Relaxed surfaces of Zr3YN4 (Cmmm)

Miller indices refer to the conventional cell with roughly a = 6.6 Å, b = 9.3 Å, c = 3.3 Å. A slab's termination, or an adsorbate's site, needn't be the most stable one. Unless it was free, the lattice is the bulk crystal's, which may come from another functional.

A (010) slab (8 N, 2 Y and 6 Zr atoms), relaxed in RPBE with the first 8 atoms held:
16
Lattice="3.3083 0 0 0 6.6388 0 0 0 22.3796" pbc="T T F"
Y 0 0 10.043
N 1.654 1.737 10.043
Zr 0 3.319 10.043
N 1.654 4.901 10.043
N 0 3.319 12.336
N 0 0 12.437
Zr 1.654 1.66 12.386
Zr 1.654 4.979 12.386
N 0 0 7.634
N 0 3.319 7.679
Zr 1.654 1.68 7.842
Zr 1.654 4.959 7.842
Zr 0 0 14.573
N 1.654 1.564 14.716
Y 0 3.319 14.708
N 1.654 5.075 14.716

A (010) slab (8 N, 2 Y and 6 Zr atoms), relaxed in RPBE with the first 8 atoms held:
16
Lattice="3.3083 0 0 0 6.6388 0 0 0 22.3796" pbc="T T F"
N 0 0 6.384
N 0 3.319 6.429
Zr 1.654 1.68 6.592
Zr 1.654 4.959 6.592
Y 0 0 8.793
N 1.654 1.737 8.793
Zr 0 3.319 8.793
N 1.654 4.901 8.793
Zr 1.654 1.71 11.072
Zr 1.654 4.929 11.072
N 0 0 11.216
N 0 3.319 11.173
Zr 0 0 13.303
N 1.654 1.561 13.441
N 1.654 5.078 13.441
Y 0 3.319 13.485

A (010) slab (8 N, 2 Y and 6 Zr atoms), relaxed in RPBE with the first 8 atoms held:
16
Lattice="3.3083 0 0 0 6.6388 0 0 0 22.3796" pbc="T T F"
N 1.654 1.564 6.414
Y 0 3.319 6.421
N 1.654 5.075 6.414
Zr 0 0 6.557
N 0 0 8.693
Zr 1.654 1.66 8.743
Zr 1.654 4.979 8.743
N 0 3.319 8.793
Y 0 0 11.04
Zr 0 3.319 11.045
N 1.654 1.728 11.156
N 1.654 4.911 11.156
Zr 1.654 1.678 13.295
Zr 1.654 4.961 13.295
N 0 3.319 13.448
N 0 0 13.483

A (010) slab with O added as an adsorbate (16 N, 1 O, 4 Y and 12 Zr atoms), relaxed in RPBE with the first 16 atoms held:
33
Lattice="6.6167 0 0 0 6.6388 0 0 0 22.3796" pbc="T T F"
N 0 0 6.384
N 3.308 0 6.384
N 0 3.319 6.429
N 3.308 3.319 6.429
Zr 1.654 1.68 6.592
Zr 4.962 1.68 6.592
Zr 1.654 4.959 6.592
Zr 4.962 4.959 6.592
Y 0 0 8.793
Y 3.308 0 8.793
N 1.654 1.737 8.793
N 4.962 1.737 8.793
Zr 0 3.319 8.793
Zr 3.308 3.319 8.793
N 1.654 4.901 8.793
N 4.962 4.901 8.793
Zr 1.654 1.757 11.105
Zr 4.962 1.765 11.114
Zr 1.654 4.882 11.105
Zr 4.962 4.874 11.114
N 3.335 0 11.202
N 6.59 0 11.202
N 3.315 3.319 11.197
N 6.609 3.319 11.197
Zr 3.311 0 13.272
Zr 6.614 0 13.272
N 1.654 1.472 13.261
N 1.654 5.167 13.261
N 4.962 1.549 13.441
N 4.962 5.09 13.441
Y 0.11 3.319 13.886
Y 3.196 3.319 13.887
O 1.653 3.319 15.302

A (010) slab with O added as an adsorbate (16 N, 1 O, 4 Y and 12 Zr atoms), relaxed in RPBE with the first 16 atoms held:
33
Lattice="6.6167 0 0 0 6.6388 0 0 0 22.3796" pbc="T T F"
N 0 0 6.384
N 3.308 0 6.384
N 0 3.319 6.429
N 3.308 3.319 6.429
Zr 1.654 1.68 6.592
Zr 4.962 1.68 6.592
Zr 1.654 4.959 6.592
Zr 4.962 4.959 6.592
Y 0 0 8.793
Y 3.308 0 8.793
N 1.654 1.737 8.793
N 4.962 1.737 8.793
Zr 0 3.319 8.793
Zr 3.308 3.319 8.793
N 1.654 4.901 8.793
N 4.962 4.901 8.793
Zr 1.591 1.704 11.118
Zr 5.026 1.704 11.118
Zr 1.607 4.942 11.106
Zr 5.009 4.942 11.106
N 0 0.018 11.238
N 3.308 0.028 11.207
N 0 3.322 11.231
N 3.308 3.301 11.164
N 1.783 5.056 13.244
N 4.834 5.056 13.244
Zr 3.308 6.623 13.279
N 1.645 1.575 13.462
N 4.971 1.575 13.462
Y 3.308 3.297 13.47
Zr 0 6.592 13.668
Y 0 3.496 13.807
O 0 5.357 15.165

A (010) slab with O added as an adsorbate (16 N, 1 O, 4 Y and 12 Zr atoms), relaxed in RPBE with the first 16 atoms held:
33
Lattice="6.6167 0 0 0 6.6388 0 0 0 22.3796" pbc="T T F"
N 1.654 1.564 6.414
N 4.962 1.564 6.414
Y 0 3.319 6.421
Y 3.308 3.319 6.421
N 1.654 5.075 6.414
N 4.962 5.075 6.414
Zr 0 0 6.557
Zr 3.308 0 6.557
N 0 0 8.693
N 3.308 0 8.693
Zr 1.654 1.66 8.743
Zr 4.962 1.66 8.743
Zr 1.654 4.979 8.743
Zr 4.962 4.979 8.743
N 0 3.319 8.793
N 3.308 3.319 8.793
N 1.654 4.892 11.041
Zr 0.027 3.351 11.061
Zr 3.282 3.351 11.062
Y 0.025 6.623 11.076
Y 3.283 6.623 11.076
N 1.654 1.746 11.223
N 4.963 1.736 11.213
N 4.963 4.918 11.221
Zr 4.963 1.662 13.335
Zr 4.963 4.966 13.348
Zr 1.655 1.742 13.352
N 3.339 3.325 13.395
N 6.587 3.325 13.396
N 3.35 0.08 13.476
N 6.576 0.081 13.476
Zr 1.655 5.052 13.912
O 1.659 4.948 15.69

A (010) slab (16 N, 4 Y and 12 Zr atoms), relaxed in RPBE with the first 16 atoms held:
32
Lattice="6.6167 0 0 0 6.6388 0 0 0 22.3796" pbc="T T F"
N 0 0 6.384
N 3.308 0 6.384
N 0 3.319 6.429
N 3.308 3.319 6.429
Zr 1.654 1.68 6.592
Zr 4.962 1.68 6.592
Zr 1.654 4.959 6.592
Zr 4.962 4.959 6.592
Y 0 0 8.793
Y 3.308 0 8.793
N 1.654 1.737 8.793
N 4.962 1.737 8.793
Zr 0 3.319 8.793
Zr 3.308 3.319 8.793
N 1.654 4.901 8.793
N 4.962 4.901 8.793
Zr 1.654 1.717 11.071
Zr 4.962 1.717 11.07
Zr 1.654 4.922 11.071
Zr 4.962 4.922 11.07
N 0 0 11.216
N 3.309 0 11.216
N 0 3.319 11.168
N 3.308 3.319 11.168
Zr 0 0 13.298
Zr 3.308 0 13.298
N 1.654 1.561 13.438
N 4.962 1.563 13.44
N 1.654 5.078 13.438
N 4.962 5.076 13.44
Y 0 3.319 13.486
Y 3.308 3.319 13.486
